Relaxed surfaces of MnTi2O6 (Pbcn)

Miller indices refer to the conventional cell with roughly a = 13.4 Å, b = 5.4 Å, c = 4.8 Å. A slab's termination, or an adsorbate's site, needn't be the most stable one. Unless it was free, the lattice is the bulk crystal's, which may come from another functional.

A (310) slab with H added as an adsorbate (HMn12O72Ti24, net moment 37 μB), relaxed in r2SCAN+U with the first 36 atoms held:
109
Lattice="4.895 0 0 0 21.0847 0 0 0 24.0831" pbc="T T F"
O 0.341 3.026 6.166
O 2.173 6.512 6.232
O 0.21 9.959 6.216
O 2.099 13.569 6.166
O 0.267 17.054 6.232
O 2.23 20.502 6.216
O 4.556 0.396 6.837
O 2.905 4.015 6.849
O 2.779 10.938 6.837
O 4.431 14.558 6.849
O 4.53 7.386 6.861
O 2.805 17.928 6.861
Ti 3.858 2.201 6.978
Mn 3.602 5.767 7.001
Ti 3.477 12.744 6.977
Mn 3.733 16.309 7.001
Ti 3.714 9.147 7.063
Ti 3.622 19.69 7.062
O 2.083 1.697 7.611
O 0.358 12.24 7.611
Ti 1.286 3.537 7.684
O 0.402 5.228 7.705
O 1.969 8.661 7.695
Ti 1.144 10.506 7.694
Ti 1.154 14.079 7.685
O 2.038 15.771 7.704
O 0.471 19.203 7.695
Ti 1.297 21.048 7.695
Mn 1.246 6.931 7.759
Mn 1.194 17.474 7.758
O 4.517 16.722 8.55
O 4.559 2.642 8.573
O 2.818 6.18 8.55
O 4.447 9.658 8.632
O 2.776 13.185 8.573
O 2.889 20.201 8.632
O 0.429 7.2 9.54
O 2.008 17.738 9.546
O 0.371 0.146 9.614
O 2.096 3.627 9.577
O 2.076 10.686 9.62
O 0.337 14.175 9.588
Ti 3.627 2.828 10.329
Ti 3.749 6.292 10.316
O 2.818 1.094 10.381
O 4.53 4.647 10.38
O 2.901 8.228 10.394
Mn 3.651 9.954 10.362
O 4.523 11.633 10.386
Ti 3.624 13.346 10.377
O 2.796 15.173 10.425
Ti 3.549 16.941 10.358
O 4.446 18.765 10.383
Mn 3.701 20.506 10.36
Ti 1.285 7.724 11.138
Mn 1.18 0.605 11.228
O 0.429 2.316 11.184
O 2.1 5.907 11.166
O 0.384 9.438 11.21
Mn 1.257 11.129 11.224
O 2.003 12.85 11.201
Ti 1.102 14.721 11.219
O 0.349 16.445 11.157
Ti 1.183 18.311 11.215
O 2.066 19.991 11.203
Ti 1.271 4.098 11.392
O 2.876 3.361 12.041
O 4.562 6.883 12.009
O 2.83 10.394 11.979
O 4.458 13.883 12.039
O 2.779 17.441 11.991
O 4.516 20.938 11.967
O 2.005 0.902 12.955
O 0.347 4.339 12.983
O 2.135 7.887 13.029
O 0.437 11.425 12.962
O 2.068 14.902 13.034
O 0.326 18.442 13.007
Ti 3.822 6.931 13.735
Mn 3.64 14.164 13.816
Ti 3.595 0.045 13.897
O 4.433 1.876 13.894
Mn 3.754 3.617 13.868
O 2.901 5.36 13.949
Ti 3.716 10.619 13.864
O 2.908 12.412 13.892
O 4.485 15.848 13.872
Ti 3.6 17.56 13.904
O 4.516 8.848 13.988
O 2.801 19.373 13.955
Ti 1.292 1.449 14.53
Ti 1.355 8.376 14.538
Ti 1.153 11.955 14.535
Mn 1.287 15.327 14.579
Ti 1.031 18.911 14.598
O 0.353 13.697 14.724
O 1.983 17.061 14.732
O 0.333 20.684 14.747
O 2.145 3.127 14.768
Mn 1.233 4.815 14.788
O 0.447 6.63 14.794
O 2.104 10.134 14.767
O 2.714 14.569 15.347
O 2.656 0.543 15.365
O 4.627 4.002 15.411
O 4.667 11.112 15.368
O 4.552 18.052 15.409
O 2.772 7.536 15.58
H 3.343 8.111 16.1

A (310) slab with H added as an adsorbate (HMn12O72Ti24, net moment 37 μB), relaxed in r2SCAN+U with the first 36 atoms held:
109
Lattice="4.895 0 0 0 21.0847 0 0 0 24.0831" pbc="T T F"
O 0.341 3.026 6.166
O 2.173 6.512 6.232
O 0.21 9.959 6.216
O 2.099 13.569 6.166
O 0.267 17.054 6.232
O 2.23 20.502 6.216
O 4.556 0.396 6.837
O 2.905 4.015 6.849
O 2.779 10.938 6.837
O 4.431 14.558 6.849
O 4.53 7.386 6.861
O 2.805 17.928 6.861
Ti 3.858 2.201 6.978
Mn 3.602 5.767 7.001
Ti 3.477 12.744 6.977
Mn 3.733 16.309 7.001
Ti 3.714 9.147 7.063
Ti 3.622 19.69 7.062
O 2.083 1.697 7.611
O 0.358 12.24 7.611
Ti 1.286 3.537 7.684
O 0.402 5.228 7.705
O 1.969 8.661 7.695
Ti 1.144 10.506 7.694
Ti 1.154 14.079 7.685
O 2.038 15.771 7.704
O 0.471 19.203 7.695
Ti 1.297 21.048 7.695
Mn 1.246 6.931 7.759
Mn 1.194 17.474 7.758
O 4.517 16.722 8.55
O 4.559 2.642 8.573
O 2.818 6.18 8.55
O 4.447 9.658 8.632
O 2.776 13.185 8.573
O 2.889 20.201 8.632
O 0.428 7.197 9.544
O 2.029 17.742 9.541
O 0.367 0.146 9.615
O 2.1 3.636 9.586
O 2.068 10.691 9.612
O 0.345 14.174 9.58
Ti 3.703 13.372 10.33
Ti 3.603 16.842 10.338
O 2.813 1.095 10.384
Ti 3.703 2.805 10.371
O 4.534 4.634 10.421
Ti 3.781 6.398 10.356
O 2.885 8.226 10.382
Mn 3.633 9.964 10.356
O 4.516 11.638 10.378
O 2.809 15.195 10.39
O 4.457 18.773 10.406
Mn 3.693 20.498 10.361
Ti 1.198 18.278 11.136
Mn 1.178 0.594 11.22
O 0.432 2.314 11.197
Ti 1.33 4.18 11.218
O 2.087 5.905 11.155
Ti 1.253 7.769 11.211
O 0.372 9.451 11.198
Mn 1.257 11.148 11.224
O 2.01 12.86 11.183
O 0.359 16.454 11.179
O 2.065 19.992 11.208
Ti 1.168 14.648 11.385
O 2.869 3.347 12.035
O 4.55 6.901 11.99
O 2.815 10.394 11.963
O 4.456 13.899 12.042
O 2.806 17.441 12.023
O 4.505 20.937 11.977
O 1.973 0.9 12.954
O 0.362 4.363 13.029
O 2.105 7.901 13.007
O 0.427 11.435 12.951
O 2.08 14.886 12.991
O 0.396 18.431 13.045
Ti 3.71 17.573 13.72
Mn 3.682 3.625 13.811
Ti 3.545 0.051 13.865
O 4.39 1.879 13.88
O 2.838 5.314 13.869
Ti 3.725 7.019 13.895
O 4.524 8.83 13.947
Ti 3.728 10.58 13.886
O 2.889 12.41 13.881
Mn 3.572 14.149 13.853
O 4.426 15.875 13.937
O 2.807 19.374 13.96
Ti 1.24 1.447 14.515
Ti 1.142 11.964 14.527
Mn 1.142 4.792 14.577
Ti 1.399 8.36 14.599
O 2.077 3.166 14.723
O 0.447 6.524 14.734
O 2.097 10.139 14.747
Ti 1.018 19.002 14.661
O 0.276 13.642 14.766
Mn 1.191 15.304 14.785
O 0.288 20.725 14.771
O 2.093 17.118 15.023
O 4.612 4.028 15.343
O 2.609 0.568 15.355
O 2.776 7.512 15.407
O 4.665 11.074 15.361
O 2.695 14.516 15.415
O 4.578 18.09 15.41
H 2.647 17.073 15.82

A (310) slab with H added as an adsorbate (HMn12O72Ti24, net moment 37 μB), relaxed in r2SCAN+U with the first 36 atoms held:
109
Lattice="4.895 0 0 0 21.0847 0 0 0 24.0831" pbc="T T F"
O 0.341 3.026 6.166
O 2.173 6.512 6.232
O 0.21 9.959 6.216
O 2.099 13.569 6.166
O 0.267 17.054 6.232
O 2.23 20.502 6.216
O 4.556 0.396 6.837
O 2.905 4.015 6.849
O 2.779 10.938 6.837
O 4.431 14.558 6.849
O 4.53 7.386 6.861
O 2.805 17.928 6.861
Ti 3.858 2.201 6.978
Mn 3.602 5.767 7.001
Ti 3.477 12.744 6.977
Mn 3.733 16.309 7.001
Ti 3.714 9.147 7.063
Ti 3.622 19.69 7.062
O 2.083 1.697 7.611
O 0.358 12.24 7.611
Ti 1.286 3.537 7.684
O 0.402 5.228 7.705
O 1.969 8.661 7.695
Ti 1.144 10.506 7.694
Ti 1.154 14.079 7.685
O 2.038 15.771 7.704
O 0.471 19.203 7.695
Ti 1.297 21.048 7.695
Mn 1.246 6.931 7.759
Mn 1.194 17.474 7.758
O 4.517 16.722 8.55
O 4.559 2.642 8.573
O 2.818 6.18 8.55
O 4.447 9.658 8.632
O 2.776 13.185 8.573
O 2.889 20.201 8.632
O 2.018 17.741 9.545
O 0.371 0.144 9.602
O 2.092 3.62 9.581
O 0.428 7.196 9.553
O 2.069 10.69 9.614
O 0.336 14.185 9.586
Ti 3.645 2.891 10.333
Mn 3.686 20.502 10.329
O 2.816 1.09 10.362
O 4.528 4.641 10.389
Ti 3.772 6.371 10.359
O 2.886 8.227 10.395
Mn 3.634 9.94 10.359
O 4.514 11.64 10.383
Ti 3.629 13.317 10.368
O 2.801 15.187 10.426
Ti 3.564 16.91 10.356
O 4.452 18.776 10.384
Mn 1.204 0.626 11.184
O 0.434 2.298 11.18
O 2.09 5.899 11.17
Ti 1.256 7.716 11.224
O 0.375 9.447 11.202
Mn 1.251 11.119 11.225
O 2.001 12.866 11.196
Ti 1.107 14.691 11.221
O 0.355 16.457 11.162
Ti 1.186 18.296 11.187
O 2.071 19.994 11.191
Ti 1.274 4.153 11.378
O 2.871 3.345 12.043
O 4.554 6.896 12.007
O 2.818 10.398 11.97
O 4.46 13.898 12.036
O 2.793 17.461 12.002
O 4.509 20.94 11.967
O 2.029 0.889 12.948
O 0.442 11.436 12.947
O 0.349 4.302 12.983
O 2.111 7.895 13.025
O 2.074 14.919 13.031
O 0.329 18.467 13.012
Ti 3.68 21.049 13.701
Mn 3.736 3.643 13.845
Mn 3.645 14.154 13.818
O 4.41 1.84 13.917
O 2.892 5.313 13.933
Ti 3.752 7.005 13.921
Ti 3.745 10.572 13.876
O 2.921 12.451 13.883
O 4.492 15.877 13.874
Ti 3.609 17.533 13.865
O 4.533 8.872 13.956
O 2.813 19.438 13.966
Ti 1.251 1.483 14.454
Ti 1.177 11.932 14.518
Ti 1.412 8.341 14.616
Mn 1.293 15.326 14.581
Ti 1.03 18.884 14.611
O 2.112 10.171 14.748
O 0.367 13.718 14.72
O 1.992 17.1 14.727
O 0.343 20.716 14.719
O 2.138 3.085 14.783
Mn 1.222 4.813 14.787
O 0.446 6.591 14.811
O 2.723 14.597 15.348
O 4.613 3.976 15.402
O 2.799 7.543 15.432
O 4.671 11.15 15.361
O 4.54 18.085 15.408
O 2.656 0.54 15.492
H 3.207 1.178 15.959

A (310) slab with H added as an adsorbate (HMn12O72Ti24, net moment 37 μB), relaxed in r2SCAN+U with the first 36 atoms held:
109
Lattice="4.895 0 0 0 21.0847 0 0 0 24.0831" pbc="T T F"
O 0.341 3.026 6.166
O 2.173 6.512 6.232
O 0.21 9.959 6.216
O 2.099 13.569 6.166
O 0.267 17.054 6.232
O 2.23 20.502 6.216
O 4.556 0.396 6.837
O 2.905 4.015 6.849
O 2.779 10.938 6.837
O 4.431 14.558 6.849
O 4.53 7.386 6.861
O 2.805 17.928 6.861
Ti 3.858 2.201 6.978
Mn 3.602 5.767 7.001
Ti 3.477 12.744 6.977
Mn 3.733 16.309 7.001
Ti 3.714 9.147 7.063
Ti 3.622 19.69 7.062
O 2.083 1.697 7.611
O 0.358 12.24 7.611
Ti 1.286 3.537 7.684
O 0.402 5.228 7.705
O 1.969 8.661 7.695
Ti 1.144 10.506 7.694
Ti 1.154 14.079 7.685
O 2.038 15.771 7.704
O 0.471 19.203 7.695
Ti 1.297 21.048 7.695
Mn 1.246 6.931 7.759
Mn 1.194 17.474 7.758
O 4.517 16.722 8.55
O 4.559 2.642 8.573
O 2.818 6.18 8.55
O 4.447 9.658 8.632
O 2.776 13.185 8.573
O 2.889 20.201 8.632
O 0.425 7.199 9.542
O 2.018 17.738 9.546
O 0.369 0.149 9.613
O 2.101 3.639 9.585
O 2.072 10.693 9.606
O 0.35 14.167 9.591
Ti 3.682 13.37 10.314
O 2.817 1.097 10.382
Ti 3.704 2.796 10.371
O 4.533 4.64 10.423
Ti 3.78 6.387 10.357
O 2.884 8.233 10.383
Mn 3.638 9.964 10.355
O 4.519 11.644 10.371
O 2.816 15.186 10.387
Ti 3.576 16.905 10.352
O 4.452 18.77 10.389
Mn 3.697 20.497 10.359
Mn 1.183 0.59 11.222
O 0.434 2.317 11.196
Ti 1.333 4.17 11.219
O 2.086 5.909 11.154
Ti 1.254 7.765 11.201
O 0.375 9.455 11.195
Mn 1.26 11.152 11.211
O 2.019 12.859 11.175
O 0.359 16.44 11.167
Ti 1.184 18.28 11.194
O 2.064 19.989 11.2
Ti 1.194 14.698 11.336
O 2.87 3.352 12.036
O 4.547 6.911 11.994
O 2.821 10.407 11.966
O 2.787 17.444 12.001
O 4.511 20.943 11.971
O 4.461 13.894 12.065
O 1.991 0.895 12.949
O 0.424 11.441 12.935
O 0.363 4.372 13.027
O 2.105 7.909 13.003
O 2.117 14.856 12.97
O 0.321 18.449 13.013
Mn 3.648 14.147 13.742
Mn 3.684 3.624 13.816
Ti 3.586 0.061 13.88
O 4.408 1.895 13.883
O 2.841 5.325 13.872
Ti 3.726 7.014 13.887
Ti 3.729 10.579 13.872
O 2.904 12.452 13.903
O 4.419 15.872 13.91
Ti 3.561 17.6 13.864
O 4.52 8.854 13.958
O 2.789 19.411 13.957
Ti 1.258 1.412 14.517
Ti 1.144 11.958 14.502
Mn 1.144 4.789 14.576
Ti 1.402 8.356 14.594
Ti 1.006 18.903 14.611
O 2.074 3.17 14.718
O 0.447 6.54 14.728
O 2.096 10.161 14.731
O 0.34 13.704 14.739
Mn 1.172 15.408 14.701
O 1.986 17.126 14.795
O 0.318 20.709 14.753
O 4.611 4.043 15.345
O 2.648 0.598 15.363
O 2.779 7.531 15.407
O 4.665 11.12 15.353
O 4.529 18.064 15.416
O 2.736 14.561 15.471
H 3.285 15.195 15.949
